Relaxed structures from a DFT study of Zr in place of Ti at the 180° domain wall on (100) in tetragonal PbTiO3

They can include metastable forms and reference structures, such as a clean host or a free molecule. Learned potentials proposed many of the starting structures, and made any amorphous part.

The defect with the wall at one place (O108Pb36Ti35Zr), relaxed in r2SCAN+rVV10:
180
Lattice="8.2658 0 0 0 7.8106 0 0.0004 0.0001 35.1343" pbc="T T T"
Pb 4.104 0.194 0.001
Pb 8.238 0.193 0.001
O 2.039 1.868 0.002
O 6.172 1.869 0.002
Pb 4.105 4.099 0.001
Pb 8.238 4.099 0.001
O 2.039 5.774 0.002
O 6.172 5.774 0.002
O 0.076 1.922 1.918
O 4.209 1.923 1.918
Ti 1.888 2.008 1.941
Ti 6.021 2.008 1.94
O 0.076 5.828 1.918
O 4.209 5.828 1.918
Ti 1.889 5.914 1.94
Ti 6.021 5.914 1.94
O 2.147 3.881 1.96
O 6.28 3.881 1.961
O 2.147 7.787 1.961
O 6.28 7.787 1.961
Pb 3.772 0.031 3.894
Pb 7.906 0.029 3.894
O 2.189 1.927 3.896
O 6.322 1.927 3.897
Pb 3.772 3.934 3.894
Pb 7.906 3.936 3.894
O 2.189 5.832 3.896
O 6.323 5.832 3.897
O 0.094 1.938 5.838
O 4.229 1.938 5.838
Ti 1.866 1.951 5.841
Ti 6.001 1.951 5.839
O 2.189 3.893 5.842
O 6.322 3.893 5.844
O 0.096 5.843 5.837
O 4.229 5.843 5.836
Ti 1.867 5.857 5.838
Ti 6 5.857 5.84
O 2.189 7.798 5.842
O 6.322 7.798 5.844
O 2.191 1.939 7.788
O 6.324 1.939 7.791
Pb 3.772 3.898 7.789
Pb 7.907 3.901 7.789
O 2.193 5.845 7.786
O 6.325 5.844 7.79
Pb 3.773 7.809 7.789
Pb 7.906 7.805 7.788
O 0.094 1.941 9.74
Ti 1.864 1.943 9.742
O 4.232 1.941 9.735
Ti 6.002 1.944 9.735
O 2.188 3.893 9.732
O 6.324 3.893 9.741
O 0.096 5.846 9.735
Ti 1.868 5.849 9.73
O 4.231 5.846 9.735
Ti 6.001 5.849 9.737
O 2.188 7.8 9.733
O 6.324 7.8 9.74
O 2.188 1.941 11.684
O 6.322 1.941 11.694
Pb 3.771 3.894 11.681
Pb 7.91 3.904 11.684
O 2.193 5.847 11.67
O 6.333 5.846 11.686
Pb 3.771 7.804 11.682
Pb 7.91 7.795 11.684
O 0.085 1.941 13.646
Ti 1.855 1.944 13.646
Ti 6.016 1.944 13.631
O 2.194 3.888 13.617
O 6.321 3.892 13.649
O 0.092 5.846 13.632
Ti 1.865 5.849 13.616
O 4.236 5.847 13.605
Ti 6.002 5.849 13.639
O 2.194 7.806 13.618
O 6.323 7.801 13.65
O 4.239 1.941 13.652
O 2.223 5.845 15.516
Pb 3.808 0.036 15.554
O 2.193 1.941 15.589
O 6.319 1.938 15.605
Pb 3.807 3.862 15.556
Pb 7.871 3.901 15.609
O 6.289 5.845 15.594
Pb 7.87 7.807 15.605
O 2.247 0.068 17.571
O 0.088 1.94 17.575
Ti 1.865 1.948 17.573
O 4.24 1.936 17.579
Ti 6.002 1.952 17.575
O 2.25 3.82 17.569
O 6.297 3.885 17.569
O 4.228 5.843 17.577
O 8.208 5.835 17.58
Zr 1.907 5.854 17.572
Ti 6.024 5.859 17.575
O 6.302 7.803 17.57
Pb 7.87 0.033 19.537
O 6.316 1.925 19.534
Pb 7.868 3.939 19.533
O 6.282 5.831 19.547
Pb 3.816 0.082 19.581
O 2.189 1.931 19.554
Pb 3.814 3.903 19.589
O 2.224 5.821 19.627
O 0.064 1.925 21.526
O 4.22 1.917 21.519
Ti 1.873 2.012 21.499
Ti 6.042 2.007 21.526
O 2.158 3.874 21.522
O 6.277 3.88 21.474
O 0.073 5.826 21.535
Ti 1.887 5.92 21.527
Ti 6.028 5.914 21.516
O 2.154 7.793 21.514
O 6.279 7.788 21.475
O 4.217 5.829 21.573
Pb 4.086 0.196 23.445
O 6.171 1.875 23.448
Pb 8.265 0.191 23.474
O 2.034 1.863 23.457
Pb 4.092 4.102 23.451
Pb 8.249 4.108 23.461
O 2.034 5.774 23.472
O 6.19 5.769 23.455
O 4.003 1.92 25.375
O 8.134 1.92 25.37
Ti 2.192 2.01 25.395
Ti 6.321 2.009 25.395
O 1.934 3.881 25.419
O 6.067 3.88 25.419
O 4.007 5.829 25.372
O 8.137 5.827 25.379
Ti 2.194 5.913 25.405
Ti 6.323 5.916 25.391
O 1.928 7.786 25.416
O 6.069 7.787 25.413
Pb 4.443 0.035 27.348
Pb 4.442 3.941 27.348
Pb 0.304 0.036 27.352
O 1.888 1.925 27.352
O 6.024 1.924 27.35
Pb 0.304 3.941 27.351
O 1.892 5.83 27.355
O 6.022 5.832 27.352
O 3.985 1.934 29.296
O 8.117 1.934 29.297
Ti 2.213 1.96 29.295
Ti 6.344 1.96 29.297
O 1.89 3.891 29.298
O 6.023 3.891 29.296
O 3.986 5.84 29.299
O 8.118 5.839 29.296
Ti 2.213 5.866 29.299
Ti 6.345 5.866 29.295
O 1.89 7.796 29.298
O 6.023 7.797 29.297
Pb 0.306 0.036 31.243
Pb 4.439 0.035 31.243
O 1.89 1.925 31.242
O 6.022 1.925 31.241
Pb 0.306 3.94 31.243
Pb 4.439 3.942 31.243
O 1.889 5.83 31.243
O 6.023 5.83 31.242
O 4.003 1.922 33.22
O 8.135 1.922 33.22
Ti 2.19 2.01 33.197
Ti 6.323 2.009 33.197
O 1.931 3.881 33.178
O 6.064 3.881 33.178
O 4.003 5.827 33.22
O 8.136 5.827 33.221
Ti 2.19 5.915 33.197
Ti 6.323 5.914 33.197
O 1.931 7.787 33.178
O 6.064 7.787 33.178
